Relaxed point defects in Ti4V4Re2O25 (P-1)

Each is one defect in a periodic cell, named by the atoms that it adds and removes. Nearby atoms may have rearranged, and its site needn't be the most stable one. Unless it was free, the lattice is the bulk crystal's, which may come from another functional.

F in place of one O atom (FO49Re4Ti8V8, charge -1, atomic moments summing to 1.9 μB), loosely relaxed in r2SCAN+rVV10:
70
Lattice="1.2697 3.293 -9.6838 -9.6433 5.6577 1.0191 0.3363 11.307 0.027" pbc="T T T"
O -0.104 5.922 -9.445
O -0.088 11.641 -9.26
O -1.368 8.687 -8.964
O -1.221 14.392 -8.879
O -8.045 20.214 -8.564
O -3.972 12.948 -8.083
O -4.221 7.277 -7.985
V -4.999 8.86 -7.959
V -4.793 14.522 -8.002
V -0.104 6.038 -7.839
V 0.024 11.672 -7.657
O -3.814 10.1 -7.56
O -3.667 15.796 -7.545
O 0.92 7.358 -7.299
O 0.687 4.623 -7.159
O -1.756 6.139 -7.21
O 0.94 10.251 -7.131
O 1.069 13.008 -7.148
O -1.578 11.711 -6.928
Ti -7.927 14.504 -6.943
Ti -3.515 6.08 -6.815
Ti -8.116 8.831 -6.838
Ti -3.428 11.743 -6.847
O -6.089 14.522 -6.801
O -6.27 8.88 -6.727
O -5.208 11.712 -5.876
O -5.415 5.989 -5.784
O -3.14 13.502 -5.573
O -3.308 7.731 -5.47
O -2.988 4.976 -5.02
O -0.916 3.051 -4.854
O -1.02 9.128 -4.915
O -3.144 10.767 -4.802
Re -2.243 14.615 -4.572
Re -2.653 9.002 -4.448
Re -5.099 11.174 -4.158
Re -5.788 5.641 -4.106
O -4.828 9.343 -3.751
O -7.119 17.182 -3.83
F -6.954 11.137 -3.705
O -5.032 15.286 -3.679
O -4.905 6.752 -3.093
O -4.72 12.572 -3.083
O -2.594 14.28 -2.892
O -2.611 8.484 -2.779
O -1.928 5.721 -1.952
Ti -4.669 8.541 -1.867
O -1.721 11.428 -1.859
Ti -4.529 14.112 -1.872
Ti -0.107 5.807 -1.781
Ti 0.107 11.445 -1.661
O -6.443 8.538 -1.515
O -8.94 10.016 -1.496
O -8.975 12.941 -1.468
O -9.09 7.281 -1.351
O -6.301 14.174 -1.444
O -8.758 15.686 -1.448
O -4.37 4.465 -1.186
O -4.175 10.171 -1.184
V -8.077 8.627 -0.849
V -7.945 14.237 -0.843
V -3.24 5.719 -0.742
O -4.012 7.314 -0.68
V -3.044 11.426 -0.673
O -3.819 13.005 -0.602
O 0.156 5.741 -0.02
O -6.664 11.541 0.221
O -6.898 5.854 0.267
O -8.025 8.733 0.758
O -7.953 14.244 0.767

F in place of one O atom (FO49Re4Ti8V8, atomic moments summing to 0.9 μB), loosely relaxed in r2SCAN+rVV10:
70
Lattice="1.2697 3.293 -9.6838 -9.6433 5.6577 1.0191 0.3363 11.307 0.027" pbc="T T T"
O 0.073 11.412 -9.443
O -0.059 6.118 -9.343
O -0.662 14.504 -8.989
O -6.381 18.198 -8.81
O -1.348 8.86 -8.735
O -8.21 14.478 -8.42
V -5.394 8.572 -8.333
Ti 0.886 3.166 -8.249
O -4.188 7.209 -7.995
O -4.184 12.805 -8.004
V -4.851 14.424 -7.917
V -0.084 11.513 -7.831
V -0.1 6.093 -7.735
O -4.286 9.941 -7.557
O -3.646 15.663 -7.622
O -1.766 11.499 -7.376
O 0.781 12.972 -7.315
O 0.617 4.565 -7.17
O -1.753 6.107 -7.201
O 0.946 7.322 -7.022
O 0.875 10.256 -7.042
Ti -3.556 6.006 -6.896
F -6.792 8.791 -6.916
Ti -3.59 11.414 -6.936
Ti -7.898 14.46 -6.675
O -6.056 14.515 -6.602
O -5.359 5.958 -5.732
O -5.348 11.609 -5.707
O -3.104 13.254 -5.556
O -3.244 7.595 -5.459
O -2.982 4.766 -5.147
O -2.91 10.441 -5.129
O -0.902 2.87 -4.857
O -0.751 8.669 -4.731
Re -2.434 8.845 -4.557
Re -2.234 14.439 -4.625
Re -5.801 5.763 -4.048
Re -5.662 11.401 -4
O -7.148 17.261 -3.904
O -7.325 11.618 -3.721
O -5.176 9.789 -3.485
O -5.021 15.46 -3.456
O -5.015 7.005 -3.096
O -4.77 12.618 -3.111
O -2.83 8.642 -2.856
O -2.625 14.243 -2.913
O -1.67 11.432 -2.053
Ti 0.225 11.572 -2.015
Ti -4.378 14.249 -1.788
O -1.837 5.884 -1.706
Ti -4.635 8.625 -1.74
O -8.993 7.445 -1.629
O -8.532 15.755 -1.618
Ti -0.007 5.932 -1.473
O -8.935 10.205 -1.377
O -6.375 8.747 -1.338
O -6.144 14.146 -1.321
O -4.184 4.459 -1.015
O -3.958 10.187 -0.954
O -8.841 13.15 -0.964
V -8.081 8.747 -0.859
V -2.797 11.444 -0.726
O -3.625 12.964 -0.681
V -7.75 14.471 -0.715
O -4.035 7.362 -0.602
V -3.163 5.822 -0.544
O -6.672 5.773 -0.19
O -6.849 11.455 0.354
O -9.5 5.891 0.702
O -8.16 8.594 0.732

F in place of one O atom (FO49Re4Ti8V8, charge +1), loosely relaxed in r2SCAN+rVV10:
70
Lattice="1.2697 3.293 -9.6838 -9.6433 5.6577 1.0191 0.3363 11.307 0.027" pbc="T T T"
O 0.089 11.738 -9.351
O -0.097 6.132 -9.331
O -1.153 8.888 -8.813
O -0.596 14.508 -8.847
F -8.337 9.542 -8.658
V -5.49 8.743 -7.97
O -4.11 12.853 -7.985
V -4.891 14.438 -8.039
Ti 0.867 3.229 -7.931
O -4.598 7.248 -7.877
V -0.069 11.625 -7.755
V -0.228 6.19 -7.737
O -3.758 15.763 -7.745
O -4.344 10.016 -7.611
O -1.794 11.448 -7.381
O -1.951 6.277 -7.346
O 0.852 7.431 -7.134
O 0.941 10.325 -7.14
O 0.461 4.694 -7.011
O 0.672 13.055 -7.017
Ti -3.677 5.991 -6.886
O -6.819 8.737 -6.864
Ti -3.529 11.531 -6.892
Ti -7.986 14.518 -6.908
O -6.145 14.497 -6.797
O -5.395 5.807 -5.677
O -5.307 11.614 -5.714
O -3.368 7.575 -5.481
O -3.005 13.172 -5.54
O -2.966 4.723 -5.285
O -2.911 10.396 -5.166
O -0.788 8.538 -4.935
O -0.861 2.93 -4.742
Re -2.441 8.785 -4.631
Re -2.21 14.441 -4.63
Re -5.845 5.742 -3.982
Re -5.633 11.395 -4.005
O -7.186 17.295 -3.863
O -7.304 11.562 -3.745
O -5.108 9.804 -3.462
O -5.107 15.475 -3.279
O -5.026 7.017 -3.103
O -4.783 12.646 -3.131
O -2.73 8.561 -2.915
O -2.675 14.342 -2.944
O -1.887 5.727 -1.853
Ti -0.041 5.771 -1.768
O -1.179 11.284 -1.818
O -8.412 15.604 -1.772
Ti -4.504 8.62 -1.746
Ti -4.375 14.17 -1.698
O -8.757 7.224 -1.618
O -8.92 9.98 -1.537
O -8.884 12.891 -1.481
O -6.245 8.737 -1.274
O -6.087 13.971 -1.142
O -3.692 10.111 -1.001
V -7.967 8.66 -0.891
V -7.838 14.173 -0.908
O -4.206 4.373 -0.841
O -3.409 12.858 -0.81
V -2.512 11.366 -0.714
Ti -8.857 17.036 -0.745
V -3.113 5.736 -0.585
O -3.948 7.291 -0.646
O -7.376 5.652 0.153
O -6.81 11.351 0.181
O -8.119 8.61 0.704
O -8.153 14.454 0.651
O -9.45 11.352 1.007

F in place of one O atom (FO49Re4Ti8V8, charge +1), loosely relaxed in HSE06:
70
Lattice="1.2697 3.293 -9.6838 -9.6433 5.6577 1.0191 0.3363 11.307 0.027" pbc="T T T"
O -0.105 6.129 -9.291
O 0.078 11.732 -9.316
O -1.188 8.893 -8.865
O -0.605 14.515 -8.89
F -8.337 9.537 -8.659
V -4.882 14.438 -8.002
Ti 0.863 3.229 -7.935
V -5.495 8.746 -7.941
O -4.105 12.857 -7.946
O -4.602 7.262 -7.837
V -0.233 6.184 -7.72
V -0.078 11.62 -7.743
O -3.768 15.771 -7.718
O -4.361 10.02 -7.59
O -1.799 11.442 -7.374
O -1.953 6.268 -7.338
O 0.841 7.435 -7.155
O 0.93 10.315 -7.164
O 0.454 4.68 -7.026
O 0.66 13.061 -7.042
Ti -3.67 5.992 -6.888
O -6.837 8.732 -6.866
Ti -3.522 11.522 -6.894
Ti -7.989 14.515 -6.914
O -6.158 14.489 -6.798
O -5.381 5.811 -5.654
O -5.296 11.613 -5.698
O -3.339 7.566 -5.471
O -2.979 13.162 -5.528
O -2.953 4.697 -5.291
O -2.898 10.369 -5.174
O -0.784 8.533 -4.914
O -0.865 2.925 -4.726
Re -2.429 8.775 -4.632
Re -2.2 14.431 -4.634
Re -5.856 5.755 -3.979
Re -5.645 11.407 -4.004
O -7.185 17.298 -3.882
O -7.306 11.57 -3.765
O -5.118 9.836 -3.453
O -5.123 15.503 -3.273
O -5.053 7.031 -3.117
O -4.816 12.661 -3.144
O -2.689 14.339 -2.967
O -2.74 8.563 -2.931
O -1.871 5.733 -1.852
Ti -0.036 5.774 -1.758
O -1.165 11.285 -1.818
O -8.399 15.616 -1.753
Ti -4.51 8.631 -1.744
Ti -4.381 14.17 -1.696
O -8.747 7.216 -1.599
O -8.911 9.989 -1.515
O -8.871 12.886 -1.458
O -6.239 8.747 -1.281
O -6.082 13.976 -1.146
O -3.673 10.106 -1.019
O -4.196 4.366 -0.87
V -7.958 8.664 -0.909
O -3.406 12.847 -0.853
V -7.83 14.176 -0.918
O -3.954 7.287 -0.688
V -2.507 11.366 -0.739
Ti -8.856 17.04 -0.74
V -3.122 5.737 -0.623
O -7.368 5.647 0.2
O -6.779 11.345 0.234
O -8.145 14.449 0.618
O -8.109 8.609 0.663
O -9.451 11.347 1.008

F in place of one O atom (FO49Re4Ti8V8, atomic moments summing to 0.9 μB), loosely relaxed in HSE06:
70
Lattice="1.2697 3.293 -9.6838 -9.6433 5.6577 1.0191 0.3363 11.307 0.027" pbc="T T T"
O -0.121 6.093 -9.281
O 0.077 11.656 -9.316
O -1.243 8.889 -8.853
O -0.496 14.47 -8.856
Ti 0.826 3.22 -7.984
V -5.471 8.753 -7.964
O -4.072 12.852 -7.96
V -4.853 14.43 -7.996
O -4.565 7.25 -7.859
V -0.221 6.155 -7.706
V -0.04 11.594 -7.736
O -3.739 15.756 -7.698
O -4.316 10.027 -7.583
O -1.93 6.258 -7.293
O -1.759 11.456 -7.324
O 0.859 7.413 -7.158
O 0.944 10.269 -7.148
O 0.762 13.002 -7.063
O 0.482 4.672 -7.011
Ti -3.671 6.006 -6.89
O -6.801 8.739 -6.905
Ti -3.499 11.516 -6.898
Ti -7.958 14.487 -6.906
O -6.124 14.472 -6.782
O -5.375 5.823 -5.68
O -5.292 11.621 -5.713
O -3.337 7.583 -5.47
O -3.001 13.183 -5.524
O -2.954 4.71 -5.261
O -2.895 10.384 -5.152
O -0.786 8.54 -4.88
O -0.875 2.918 -4.719
Re -2.434 8.786 -4.613
Re -2.211 14.438 -4.619
Re -5.885 5.773 -4.01
Re -5.673 11.43 -4.026
O -7.216 17.333 -3.935
O -7.343 11.569 -3.817
O -5.135 9.873 -3.453
O -5.176 15.526 -3.294
O -4.88 12.704 -3.16
O -5.09 7.044 -3.138
O -2.707 14.333 -2.956
O -2.768 8.572 -2.919
O -1.09 11.25 -1.859
O -1.88 5.766 -1.845
O -8.333 15.632 -1.809
Ti -0.053 5.805 -1.742
Ti -4.531 8.67 -1.723
Ti -4.387 14.146 -1.67
O -8.765 7.242 -1.583
O -8.946 10.02 -1.502
O -8.883 12.911 -1.443
O -6.293 8.78 -1.313
O -6.107 13.965 -1.108
O -3.735 10.092 -0.999
O -4.212 4.393 -0.897
V -7.986 8.684 -0.9
V -7.835 14.214 -0.923
O -3.464 12.87 -0.846
Ti -8.89 17.029 -0.765
O -3.997 7.289 -0.683
V -2.492 11.36 -0.737
V -3.151 5.753 -0.62
O -7.302 5.671 0.18
O -6.752 11.358 0.246
O -8.193 14.559 0.597
O -8.101 8.643 0.678
F -9.545 6.276 1.004
O -9.447 11.342 1.027
